Relaxed structures: Pm-3m TiRu(110) on Fm-3m TaC(100)

3 cells of TiRu(110) on 4 of TaC(100), with [1-10] along [001]; the film is strained by +2.8% and −3.0% in the plane and −0.5% along its normal. The learned potential PET-MAD placed the film on the substrate, for up to three pairs of terminations. DFT then relaxed up to 6 Å on each side of the interface, with the rest of the substrate held and the rest of the film rigid, and the same atoms of each slab alone.

The interface (24 C, 18 Ru, 24 Ta and 18 Ti atoms), relaxed in r2SCAN+rVV10:
84
Lattice="3.1504 3.1504 0 -6.3008 6.3008 0 0 0 38.4" pbc="T T F"
C 0.004 0.003 7.109
C -3.147 3.153 7.109
C 0.004 3.153 7.109
C -3.147 6.303 7.109
Ta -1.571 1.579 7.332
Ta 1.579 1.579 7.332
Ta -4.721 4.73 7.332
Ta -1.571 4.73 7.332
C -1.575 1.576 9.39
C 1.576 1.576 9.39
C -4.725 4.726 9.39
C -1.574 4.726 9.39
Ta 0 0 9.469
Ta -3.15 3.15 9.469
Ta 0 3.15 9.469
Ta -3.15 6.301 9.469
C 0 0 11.641
Ta -1.575 1.575 11.641
Ta 1.575 1.575 11.641
C -3.15 3.15 11.641
C 0 3.15 11.641
Ta -4.726 4.726 11.641
Ta -1.575 4.726 11.641
C -3.15 6.301 11.641
Ta 0.002 0.002 13.907
C 1.577 1.576 13.856
Ta 0.007 3.138 13.912
C -1.574 4.726 13.888
C 1.574 4.725 13.882
Ta -3.163 6.308 13.912
Ta -0.001 6.3 13.927
C -1.577 7.876 13.882
C 0.007 0.008 16.1
Ta 1.592 1.592 16.105
C -0.002 3.143 16.084
C -3.15 3.151 16.099
Ta -1.569 4.731 16.061
Ta 1.535 4.743 16.125
C -3.158 6.299 16.084
Ta -1.558 7.837 16.125
Ta 0.047 0.047 18.242
Ta -0.015 3.109 18.209
Ta -3.191 6.286 18.209
C 1.632 1.632 18.328
Ta -0.024 6.277 18.253
C 1.557 4.711 18.569
C -1.589 7.858 18.569
C -1.575 4.726 18.965
Ti 1.994 1.995 20.543
Ru -0.517 1.655 20.641
Ti 0.127 4.417 20.622
Ru -4.646 5.783 20.641
Ti -1.884 6.428 20.622
Ru -2.465 3.836 20.813
Ti 0.539 0.54 22.761
Ti -1.474 2.714 22.812
Ru 1.102 3.189 22.779
Ti -3.587 4.827 22.812
Ru -0.936 5.364 22.84
Ru -3.112 7.402 22.779
Ti 2.151 2.151 24.931
Ru -0.462 1.631 24.956
Ru -2.542 3.759 24.976
Ti 0.079 4.273 24.954
Ru -4.67 5.839 24.956
Ti -2.028 6.38 24.954
Ti 0.59 0.592 27.114
Ti -1.51 2.692 27.114
Ru 1.117 3.216 27.083
Ti -3.61 4.792 27.114
Ru -0.983 5.316 27.083
Ru -3.084 7.417 27.083
Ru -0.457 1.642 29.249
Ru -2.557 3.742 29.249
Ru -4.657 5.843 29.249
Ti 0.068 4.267 29.314
Ti -2.032 6.367 29.314
Ti -4.132 8.467 29.314
Ru 1.12 3.216 31.252
Ru -0.98 5.316 31.252
Ru -3.08 7.416 31.252
Ti -1.502 2.693 31.425
Ti -3.602 4.793 31.425
Ti -5.702 6.894 31.425

The strained slab of Pm-3m TiRu(110) alone (18 Ru and 18 Ti atoms), relaxed in r2SCAN+rVV10:
36
Lattice="3.1504 3.1504 0 -6.3008 6.3008 0 0 0 24" pbc="T T F"
Ti 0.074 4.272 6.605
Ti -2.026 6.374 6.606
Ti -4.125 8.475 6.605
Ru -0.455 1.644 6.75
Ru -2.558 3.741 6.751
Ru -4.658 5.842 6.751
Ti 0.598 0.597 8.735
Ti -1.503 2.697 8.735
Ti -3.603 4.797 8.735
Ru 1.123 3.222 8.771
Ru -0.978 5.322 8.771
Ru -3.078 7.423 8.77
Ru -0.453 1.647 10.931
Ti 2.172 2.172 10.913
Ru -2.553 3.747 10.931
Ti 0.072 4.272 10.913
Ru -4.653 5.848 10.931
Ti -2.028 6.373 10.913
Ru 1.123 3.222 13.043
Ru -0.977 5.322 13.043
Ru -3.078 7.423 13.043
Ti 0.596 0.598 13.075
Ti -1.504 2.698 13.075
Ti -3.604 4.798 13.075
Ru -0.451 1.648 15.21
Ru -2.551 3.748 15.21
Ru -4.651 5.848 15.21
Ti 0.074 4.273 15.275
Ti -2.026 6.373 15.275
Ti -4.126 8.473 15.275
Ru 1.126 3.222 17.212
Ru -0.974 5.322 17.212
Ru -3.074 7.422 17.212
Ti -1.496 2.699 17.385
Ti -3.596 4.799 17.385
Ti -5.696 6.9 17.385
